Relaxed point defects in Mg2Si2As3P (C2)

Each is one defect in a periodic cell, named by the atoms that it adds and removes. Nearby atoms may have rearranged, and its site needn't be the most stable one. Unless it was free, the lattice is the bulk crystal's, which may come from another functional.

Al in place of one Si atom (AlAs18Mg12P6Si11, charge +1), relaxed in r2SCAN:
48
Lattice="-3.222 8.8274 -5.1347 3.222 8.8274 5.1347 5.5766 0 -10.2819" pbc="T T T"
As 3.831 12.73 -11.909
As 3.292 7.381 -11.805
Mg 1.34 8.867 -10.98
As 5.535 15.909 -10.305
As 5.595 9.934 -10.131
Mg 3.7 5.946 -9.671
Mg 3.795 11.692 -9.459
As 1.8 4.377 -8.801
As 1.802 10.2 -8.789
Al 5.631 2.902 -8.558
Si 6.001 14.653 -8.365
Si 6.035 8.666 -8.242
P 3.972 1.584 -7.726
P 4.22 7.464 -7.673
P 4.182 13.483 -7.718
Si 2.242 2.813 -7.092
Si 2.417 8.717 -7.052
Si 2.355 14.649 -7.083
As 0.61 7.312 -6.569
As 6.589 10.241 -6.595
As 0.561 13.203 -6.607
Mg 4.577 5.77 -5.819
Mg -1.39 8.824 -5.847
Mg 4.652 11.807 -5.835
As 2.777 15.94 -5.153
As 2.798 4.039 -5.143
As 2.823 10.028 -5.147
Mg 0.971 5.83 -4.458
Mg 6.843 8.775 -4.467
Mg 1.084 11.856 -4.482
As 4.912 7.242 -3.7
Si 3.23 2.826 -3.16
Si 3.157 8.753 -3.195
As -0.908 10.717 -3.179
Si 3.285 14.701 -3.216
P 1.3 7.61 -2.639
P 1.538 13.481 -2.599
P 1.384 1.691 -2.526
Si -0.472 2.895 -2.029
Si -0.277 14.61 -2.015
Si -0.438 8.788 -1.817
As 3.676 10.218 -1.438
Mg 1.812 5.934 -0.772
Mg 1.696 11.737 -0.758
As -0.076 4.26 -0.196
Mg 4.162 8.832 0.725
As 2.16 13.17 1.35
As 2.218 7.245 1.451

Al in place of one Si atom (AlAs36Mg24P12Si23, charge -1), relaxed in r2SCAN:
96
Lattice="-6.444 -5.8849 -10.2695 8.7986 8.8274 -5.1472 8.7986 -8.8274 -5.1472" pbc="T T T"
P 9.683 -4.254 -17.965
Si 7.939 -8.907 -17.363
Si 7.912 -3.065 -17.355
As 6.164 -10.365 -16.865
As 6.083 -4.463 -16.875
Mg 4.181 -8.835 -16.111
Mg 10.197 -5.887 -16.132
Mg 4.139 -2.938 -16.118
As 8.376 -7.633 -15.419
As 8.358 -1.749 -15.433
Mg 6.522 -5.893 -14.741
Mg 12.558 -2.915 -14.735
Mg 6.538 -0.003 -14.726
As 10.59 -4.466 -13.967
As 4.556 -1.525 -13.967
As 4.573 -7.415 -13.941
Al 2.775 -11.851 -13.469
Si 2.775 -5.975 -13.471
Si 8.795 -3.013 -13.492
Si 2.776 -0.062 -13.478
P 0.956 -7.173 -12.86
P 6.976 -4.205 -12.877
P 0.963 -1.262 -12.85
P 6.96 -10.084 -12.844
P 13.006 -1.253 -12.838
P 7.014 1.64 -12.829
Si 5.192 2.847 -12.255
Si 5.143 -8.891 -12.182
Si -0.845 -5.968 -12.222
Si 11.17 -5.951 -12.233
Si 5.159 -3.019 -12.242
Si 11.174 -0.083 -12.226
As 9.389 -7.412 -11.754
As 3.373 -4.471 -11.75
As 3.39 -10.316 -11.695
As -2.645 -7.411 -11.741
As 9.394 -1.546 -11.743
As 3.382 1.416 -11.749
Mg 1.423 -8.843 -10.969
Mg -4.592 -5.868 -10.955
Mg 7.426 -5.875 -11.006
Mg 1.415 -2.941 -10.978
Mg 13.426 -2.95 -10.985
Mg 7.436 -0.024 -10.961
As 5.626 -7.6 -10.27
As -0.393 -4.704 -10.276
As 11.601 -4.693 -10.281
As 5.565 -1.742 -10.295
As 11.592 1.199 -10.288
As 5.576 4.124 -10.292
Mg 3.757 -5.893 -9.59
Mg -2.258 -2.982 -9.557
Mg 9.758 -2.957 -9.586
Mg 3.735 0.006 -9.592
Mg 15.735 0.004 -9.576
Mg 9.755 2.941 -9.592
As 7.767 -4.463 -8.869
As 1.795 -7.42 -8.81
As -4.181 -4.52 -8.809
As 1.772 -1.524 -8.813
As 13.766 -1.543 -8.823
As 7.794 1.412 -8.813
Si 5.992 -3.015 -8.354
Si 6.013 -8.874 -8.327
Si 0.009 -5.975 -8.325
Si -0.023 -0.077 -8.326
Si 11.989 -0.074 -8.338
Si 6.001 2.865 -8.349
P 10.181 -7.144 -7.725
P 4.18 -4.214 -7.713
P 10.181 -1.275 -7.72
P 4.183 1.677 -7.71
P 10.184 4.631 -7.726
Si 8.377 -5.909 -7.11
Si 2.366 -3.018 -7.087
Si 8.369 -0.083 -7.083
Si 8.369 5.82 -7.091
As 6.616 -7.399 -6.601
As 0.573 -4.465 -6.6
As 6.562 -1.518 -6.626
As 6.591 4.35 -6.612
Mg 4.643 -5.891 -5.831
Mg -1.409 -2.945 -5.837
Mg 4.61 0 -5.839
As 8.808 -4.658 -5.206
As 8.791 7.097 -5.153
As 2.781 -1.75 -5.138
As 8.776 1.188 -5.136
Mg 6.977 -2.974 -4.486
Mg 0.946 0.001 -4.44
Mg 6.955 2.94 -4.448
As 4.998 -4.486 -3.666
As -1.021 -1.527 -3.679
As 4.995 1.411 -3.679
Si 3.22 -3.024 -3.197
Si 3.208 2.863 -3.183
